Relaxed structures: P-3c1 Mg4Nb2O9(0001) on P4/nmm BiOF(001)

3 cells of Mg4Nb2O9(0001) on 5 of BiOF(001), with [11-20] along [110]; the film is strained by +2.6% and −1.2% in the plane and −0.3% along its normal. The learned potential PET-MAD placed the film on the substrate, for up to three pairs of terminations. DFT then relaxed up to 6 Å on each side of the interface, with the rest of the substrate held and the rest of the film rigid, and the same atoms of each slab alone.

The interface (30 Bi, 30 F, 36 Mg, 18 Nb and 111 O atoms), relaxed in r2SCAN+rVV10:
225
Lattice="3.7289 3.7289 0 -11.1867 7.4578 0 0 0 51.2" pbc="T T F"
F -5.457 3.902 6.607
F -1.728 3.902 6.607
F 2.001 3.902 6.607
F -9.186 7.631 6.607
F -5.457 7.631 6.607
Bi -0.102 1.746 7.431
Bi -7.56 5.475 7.431
Bi -3.831 5.475 7.431
Bi -0.102 5.475 7.431
Bi -7.56 9.204 7.431
O -1.885 1.847 8.739
O 1.844 1.847 8.739
O -3.744 3.707 8.738
O -0.016 3.707 8.738
O -5.614 5.576 8.739
O -1.885 5.576 8.739
O -7.473 7.435 8.738
O -3.744 7.436 8.738
O -5.614 9.305 8.739
O -7.473 11.164 8.738
Bi -1.91 3.669 10.027
Bi 1.819 3.669 10.027
Bi -9.367 7.398 10.027
Bi -5.639 7.398 10.027
Bi -1.91 7.398 10.027
F 0.049 1.938 10.9
F -7.409 5.666 10.9
F -3.68 5.666 10.9
F 0.049 5.666 10.9
F -7.409 9.395 10.9
F -5.593 3.729 12.78
F -1.864 3.729 12.78
F 1.864 3.729 12.78
F -9.322 7.458 12.78
F -5.593 7.458 12.78
Bi 0 1.864 13.63
Bi -7.458 5.593 13.63
Bi -3.729 5.593 13.63
Bi 0 5.593 13.63
Bi -7.458 9.322 13.63
O 0 0 14.927
O -1.864 1.864 14.927
O 1.864 1.864 14.927
O -3.729 3.729 14.927
O 0 3.729 14.927
O -5.593 5.593 14.927
O -1.864 5.593 14.927
O -7.458 7.458 14.927
O -3.729 7.458 14.927
O -5.593 9.322 14.927
Bi -5.593 3.729 16.225
Bi -1.864 3.729 16.225
Bi 1.864 3.729 16.225
Bi -9.322 7.458 16.225
Bi -5.593 7.458 16.225
F 0 1.864 17.075
F -7.458 5.593 17.075
F -3.729 5.593 17.075
F 0 5.593 17.075
F -7.458 9.322 17.075
F -1.675 3.454 18.89
F -2.203 7.598 18.869
F -5.583 7.593 19.048
F 2.002 3.732 19.085
F -9.374 7.431 19.191
Bi 0.122 5.478 19.697
Bi -3.819 5.725 19.677
Bi 0.031 1.775 19.943
Bi -7.578 5.636 19.88
Bi -7.507 9.333 20.157
O -3.745 3.712 20.791
O -1.873 5.58 20.795
O -1.865 1.855 21.135
O 0.007 3.738 21.11
O -5.625 5.604 21.052
O -3.758 7.472 21.095
O -0.017 0.02 21.396
O 1.81 1.869 21.436
O -7.479 7.42 21.381
O -5.59 9.31 21.356
Bi -2 3.844 22.22
Bi -1.764 7.363 22.191
Bi -5.514 7.257 22.538
Bi 1.631 3.835 22.633
Bi -9.358 7.399 22.654
F -3.773 5.559 22.876
F -0.017 5.624 22.961
F -6.826 5.254 23.419
F -7.425 9.351 23.384
F -0.346 2.567 23.479
Mg -6.348 4.518 25.232
Mg -1.114 3.038 25.298
Mg -7.514 9.31 25.295
O 1.834 2.274 25.622
O -2.934 3.55 25.635
O -2.069 6.429 25.572
O -7.115 7.468 25.642
O -0.899 1.196 25.723
O 0.087 4.44 25.715
O -4.881 5.652 25.685
O -9.874 6.868 25.653
O -4.407 8.521 25.743
Nb -0.433 6.09 26.427
Nb 0.779 0.989 26.513
Nb -5.476 7.213 26.528
Mg -3.303 5.184 26.976
Mg 1.598 3.906 27.069
Mg -8.35 6.355 27.068
O -4.534 3.738 27.943
O -1.516 4.953 27.946
O -2.716 1.905 27.991
O 0.396 2.461 27.974
O 3.437 3.637 28
O -6.527 6.134 27.991
O -3.976 6.846 28.001
O -8.946 8.086 27.982
O -5.839 8.674 28.001
Mg -1.32 3.123 28.814
Mg -6.264 4.319 28.822
Mg -7.534 9.29 28.853
Nb 0.793 1 29.497
Nb -0.431 5.968 29.46
Nb -5.399 7.217 29.5
O -0.831 1.546 30.291
O 2.114 2.15 30.285
O -2.858 3.393 30.285
O -0.169 4.277 30.295
O -5.141 5.52 30.295
O -2.074 6.518 30.291
O -10.113 6.763 30.295
O -7.046 7.761 30.291
O -4.101 8.365 30.285
Mg 1.62 3.912 31.232
Mg -3.351 5.154 31.232
Mg -8.323 6.397 31.232
Mg -1.288 3.064 31.696
Mg -6.26 4.307 31.696
Mg -7.503 9.279 31.696
O 0.498 2.698 32.636
O 3.191 3.581 32.642
O -4.474 3.941 32.636
O -1.781 4.824 32.642
O 1.163 5.427 32.633
O -6.753 6.066 32.642
O -3.808 6.67 32.633
O -8.78 7.913 32.633
O -5.717 8.913 32.636
Nb 0.77 1.001 33.428
Nb -0.473 5.973 33.428
Nb -5.444 7.216 33.428
Mg 1.637 3.89 34.13
Mg -3.335 5.133 34.13
Mg -8.307 6.375 34.13
O -0.661 1.364 34.933
O 1.852 2.058 34.937
O -3.12 3.301 34.937
O -0.089 4.53 34.942
O -5.06 5.773 34.942
O -1.904 6.336 34.933
O -10.032 7.016 34.942
O -6.876 7.579 34.933
O -4.363 8.273 34.937
Mg -1.291 3.091 35.745
Mg -6.263 4.334 35.745
Mg -7.506 9.306 35.745
Nb 0.788 0.98 36.447
Nb -0.454 5.952 36.447
Nb -5.426 7.195 36.447
O -2.49 1.956 37.245
O 0.245 2.619 37.237
O 3.366 3.401 37.233
O -4.727 3.862 37.237
O -1.605 4.644 37.233
O -6.577 5.887 37.233
O -3.732 6.928 37.245
O -8.704 8.171 37.245
O -5.97 8.834 37.237
Mg 1.606 3.895 38.18
Mg -3.366 5.138 38.18
Mg -8.338 6.381 38.18
Mg -1.274 3.074 38.643
Mg -6.246 4.317 38.643
Mg -7.489 9.289 38.643
O -0.907 1.287 39.582
O 1.936 2.329 39.592
O -3.036 3.572 39.592
O 0.09 4.352 39.583
O -4.882 5.595 39.583
O -2.15 6.259 39.582
O -9.854 6.838 39.583
O -7.122 7.502 39.582
O -4.279 8.544 39.592
Nb 0.79 1.017 40.387
Nb -0.453 5.989 40.387
Nb -5.425 7.232 40.387
Mg 1.634 3.875 41.036
Mg -3.337 5.118 41.036
Mg -8.309 6.361 41.036
O -2.723 1.856 41.897
O 0.429 2.454 41.886
O -4.543 3.697 41.886
O 3.448 3.659 41.901
O -1.524 4.902 41.901
O -6.496 6.145 41.901
O -3.966 6.828 41.897
O -8.937 8.071 41.897
O -5.786 8.669 41.886
Mg -1.287 3.078 42.818
Mg -6.259 4.321 42.818
Mg -7.502 9.293 42.818
Nb 0.817 0.996 43.395
Nb -0.426 5.968 43.395
Nb -5.398 7.211 43.395
O -0.791 1.534 44.19
O 2.099 2.116 44.185
O -2.873 3.359 44.185
O -0.149 4.306 44.209
O -5.121 5.549 44.209
O -2.034 6.505 44.19
O -10.093 6.792 44.209
O -7.006 7.748 44.19
O -4.116 8.331 44.185
Mg 1.667 3.912 44.514
Mg -3.305 5.155 44.514
Mg -8.277 6.398 44.514

The strained slab of P-3c1 Mg4Nb2O9(0001) alone (36 Mg, 18 Nb and 81 O atoms), relaxed in r2SCAN+rVV10:
135
Lattice="3.7289 3.7289 0 -11.1867 7.4578 0 0 0 33.6" pbc="T T F"
Mg -1.276 3.136 7.272
Mg -6.248 4.379 7.271
Mg -7.491 9.351 7.271
O -0.877 1.315 7.528
O 1.894 2.321 7.549
O -3.078 3.564 7.55
O 0.077 4.413 7.543
O -4.895 5.655 7.543
O -2.12 6.286 7.527
O -9.866 6.899 7.543
O -7.092 7.529 7.527
O -4.322 8.536 7.549
Nb 0.781 1.04 8.345
Nb -0.463 6.012 8.345
Nb -5.435 7.254 8.345
Mg 1.62 3.911 8.901
Mg -3.352 5.154 8.901
Mg -8.324 6.397 8.901
O -2.725 1.895 9.85
O 0.394 2.477 9.837
O -4.578 3.72 9.838
O 3.441 3.664 9.836
O -1.531 4.906 9.835
O -6.503 6.149 9.835
O -3.968 6.867 9.85
O -8.94 8.11 9.85
O -5.821 8.692 9.838
Mg -1.312 3.098 10.706
Mg -6.284 4.341 10.706
Mg -7.527 9.313 10.706
Nb 0.802 1.007 11.345
Nb -0.441 5.979 11.345
Nb -5.413 7.222 11.345
O 2.11 2.156 12.146
O -2.861 3.399 12.146
O -4.104 8.371 12.146
O -0.835 1.552 12.152
O -0.172 4.283 12.156
O -5.144 5.526 12.156
O -2.078 6.524 12.152
O -10.116 6.769 12.156
O -7.05 7.767 12.152
Mg 1.617 3.918 13.093
Mg -3.355 5.161 13.093
Mg -8.327 6.404 13.093
Mg -1.291 3.07 13.557
Mg -6.263 4.313 13.557
Mg -7.506 9.285 13.557
O 0.494 2.704 14.497
O 3.187 3.587 14.503
O -4.478 3.947 14.497
O -1.784 4.83 14.503
O 1.16 5.433 14.495
O -6.756 6.072 14.503
O -3.812 6.676 14.495
O -8.784 7.919 14.495
O -5.721 8.919 14.497
Nb 0.767 1.007 15.29
Nb -0.476 5.979 15.29
Nb -5.448 7.222 15.29
Mg 1.633 3.896 15.992
Mg -3.339 5.139 15.992
Mg -8.31 6.381 15.992
O -0.664 1.37 16.795
O 1.848 2.064 16.798
O -3.124 3.307 16.798
O -0.092 4.536 16.804
O -5.064 5.779 16.804
O -1.907 6.342 16.795
O -10.036 7.022 16.804
O -6.879 7.585 16.795
O -4.367 8.279 16.798
Mg -1.294 3.097 17.607
Mg -6.266 4.34 17.607
Mg -7.509 9.312 17.607
Nb 0.785 0.987 18.308
Nb -0.458 5.958 18.308
Nb -5.43 7.201 18.308
O -2.493 1.962 19.106
O 0.241 2.626 19.098
O 3.363 3.407 19.094
O -4.731 3.869 19.098
O -1.609 4.65 19.094
O -6.581 5.893 19.094
O -3.736 6.934 19.106
O -8.708 8.177 19.106
O -5.974 8.84 19.098
Mg 1.602 3.901 20.041
Mg -3.369 5.144 20.041
Mg -8.341 6.387 20.041
Mg -1.278 3.08 20.505
Mg -6.25 4.323 20.505
Mg -7.493 9.295 20.505
O -0.91 1.293 21.443
O 0.086 4.358 21.445
O -4.886 5.601 21.445
O -2.153 6.265 21.443
O -9.858 6.844 21.445
O -7.125 7.508 21.443
O 1.932 2.335 21.453
O -3.039 3.578 21.453
O -4.282 8.55 21.453
Nb 0.786 1.024 22.248
Nb -0.457 5.995 22.248
Nb -5.428 7.238 22.248
Mg 1.631 3.881 22.898
Mg -3.341 5.124 22.898
Mg -8.313 6.367 22.898
O 0.425 2.461 23.747
O -4.547 3.703 23.747
O -5.79 8.675 23.747
O -2.726 1.862 23.759
O 3.444 3.665 23.763
O -1.528 4.908 23.763
O -6.499 6.151 23.763
O -3.969 6.834 23.759
O -8.941 8.077 23.759
Mg -1.291 3.084 24.68
Mg -6.262 4.327 24.68
Mg -7.505 9.299 24.68
Nb 0.813 1.003 25.256
Nb -0.43 5.974 25.256
Nb -5.401 7.217 25.256
O 2.096 2.123 26.046
O -2.876 3.365 26.046
O -4.119 8.337 26.046
O -0.795 1.54 26.051
O -0.153 4.312 26.071
O -5.125 5.556 26.071
O -2.038 6.511 26.051
O -10.097 6.798 26.071
O -7.009 7.754 26.051
Mg 1.663 3.919 26.376
Mg -3.308 5.161 26.376
Mg -8.28 6.404 26.376
